Relaxed structures from a DFT study of gaseous NMe2Pr; name: N,N-dimethylpropylamine

They can include metastable forms and fragments. An ion may have rearranged or come apart. Learned potentials proposed many of the starting structures.

The neutral form of the molecule with SMILES CCCN(C)C (5 C, 13 H and 1 N atoms, singlet), relaxed in ωB97X-D3(BJ):
19
pbc="F F F"
C 2.153 0.411 0.723
C 1.476 0.383 -0.645
C 0.255 -0.536 -0.702
N -0.763 -0.236 0.3
C -1.775 -1.276 0.34
C -1.37 1.069 0.103
H 3.049 1.051 0.712
H 2.464 -0.602 1.028
H 1.467 0.787 1.497
H 1.196 1.406 -0.949
H 2.188 0.034 -1.412
H -0.179 -0.512 -1.728
H 0.588 -1.573 -0.526
H -2.5 -1.065 1.141
H -2.336 -1.368 -0.617
H -1.305 -2.249 0.553
H -2.129 1.243 0.881
H -1.864 1.166 -0.889
H -0.617 1.866 0.19

The cation of the molecule with SMILES CCCN(C)C (5 C, 13 H and 1 N atoms, charge +1, doublet), relaxed in ωB97X-D3(BJ):
19
pbc="F F F"
C 1.837 -0.425 0.892
C 1.533 0.393 -0.359
C 0.272 -0.074 -1.119
N -0.913 0.037 -0.289
C -1.554 -1.154 0.216
C -1.423 1.335 0.082
H 2.787 -0.097 1.337
H 1.936 -1.498 0.66
H 1.062 -0.308 1.668
H 1.438 1.464 -0.118
H 2.358 0.315 -1.084
H 0.111 0.562 -2.005
H 0.369 -1.121 -1.435
H -2.29 -0.899 0.987
H -2.057 -1.663 -0.627
H -0.786 -1.837 0.613
H -1.217 1.502 1.155
H -2.516 1.347 -0.057
H -0.946 2.121 -0.516

The neutral form of the molecule with SMILES CC[CH]N(C)C (5 C, 12 H and 1 N atoms, doublet), relaxed in ωB97X-D3(BJ):
18
pbc="F F F"
C 2.094 -0.465 0.895
C 1.589 0.168 -0.414
C 0.252 -0.339 -0.868
N -0.887 -0.116 -0.092
C -2.125 -0.656 -0.624
C -1.048 1.187 0.527
H 3.084 -0.07 1.177
H 2.179 -1.558 0.792
H 1.398 -0.268 1.726
H 1.576 1.268 -0.305
H 2.314 -0.038 -1.219
H 0.225 -1.287 -1.416
H -2.511 -0.061 -1.476
H -2.894 -0.676 0.164
H -1.96 -1.687 -0.971
H -1.892 1.154 1.232
H -0.148 1.462 1.093
H -1.246 1.983 -0.22

The cation of the molecule with SMILES CC[CH]N(C)C (5 C, 12 H and 1 N atoms, charge +1, singlet), relaxed in ωB97X-D3(BJ):
18
pbc="F F F"
C 2.54 -0.95 0.344
C 1.314 -0.085 0.64
C 0.147 -0.431 -0.223
N -0.968 0.2 -0.273
C -2.056 -0.219 -1.175
C -1.268 1.392 0.536
H 3.367 -0.67 1.011
H 2.325 -2.017 0.504
H 2.884 -0.814 -0.693
H 0.997 -0.203 1.694
H 1.544 0.987 0.514
H 0.224 -1.304 -0.885
H -1.734 -1.077 -1.777
H -2.313 0.624 -1.831
H -2.933 -0.491 -0.57
H -0.51 1.542 1.309
H -2.251 1.251 1.005
H -1.307 2.267 -0.129

The anion of the molecule with SMILES CC[CH]N(C)C (5 C, 12 H and 1 N atoms, charge -1, singlet), relaxed in ωB97X-D3(BJ):
18
pbc="F F F"
C 2.625 -0.754 0.315
C 1.221 -0.315 0.737
C 0.27 -0.23 -0.451
N -1.114 0.068 0.037
C -2.088 -0.322 -0.954
C -1.272 1.482 0.314
H 3.321 -0.828 1.174
H 2.592 -1.745 -0.174
H 3.042 -0.046 -0.42
H 0.862 -1.013 1.541
H 1.315 0.668 1.242
H 0.204 -1.258 -0.87
H -2.037 -1.411 -1.126
H -1.904 0.18 -1.937
H -3.111 -0.073 -0.616
H -0.538 1.807 1.067
H -2.284 1.686 0.718
H -1.105 2.103 -0.6

The neutral form of the molecule with SMILES CCC[N]C (4 C, 10 H and 1 N atoms, doublet), relaxed in ωB97X-D3(BJ):
15
pbc="F F F"
C -2.037 -0.028 0.396
C -1.15 0.083 -0.842
C 0.308 -0.27 -0.558
N 0.922 0.658 0.357
C 2.269 0.282 0.691
H -3.077 0.256 0.173
H -1.666 0.631 1.197
H -2.047 -1.06 0.785
H -1.186 1.111 -1.24
H -1.527 -0.579 -1.641
H 0.382 -1.303 -0.154
H 0.895 -0.283 -1.502
H 2.896 0.176 -0.217
H 2.289 -0.703 1.2
H 2.729 1.029 1.355

The cation of the molecule with SMILES CCC[N]C (4 C, 10 H and 1 N atoms, charge +1, singlet), relaxed in ωB97X-D3(BJ):
15
pbc="F F F"
C -1.902 -0.328 0.659
C -1.251 -0.45 -0.714
C 0.19 -0.114 -0.789
N 0.889 0.259 0.217
C 2.316 0.605 0.207
H -2.964 -0.6 0.59
H -1.86 0.705 1.043
H -1.443 -1.009 1.394
H -1.749 0.189 -1.468
H -1.345 -1.472 -1.128
H 0.415 0.328 1.116
H 0.713 -0.183 -1.752
H 2.708 0.493 -0.811
H 2.85 -0.068 0.892
H 2.433 1.644 0.545

The anion of the molecule with SMILES CCC[N]C (4 C, 10 H and 1 N atoms, charge -1, singlet), relaxed in ωB97X-D3(BJ):
15
pbc="F F F"
C -2.017 0.145 -0.469
C -1.034 -0.964 -0.098
C 0.304 -0.417 0.419
N 0.943 0.414 -0.529
C 2.173 0.873 0.002
H -1.546 0.804 -1.213
H -2.257 0.764 0.415
H -2.967 -0.254 -0.874
H -1.486 -1.634 0.663
H -0.828 -1.58 -0.993
H 0.088 0.104 1.411
H 0.929 -1.311 0.739
H 2.91 0.052 0.279
H 2.708 1.53 -0.716
H 2.081 1.474 0.963
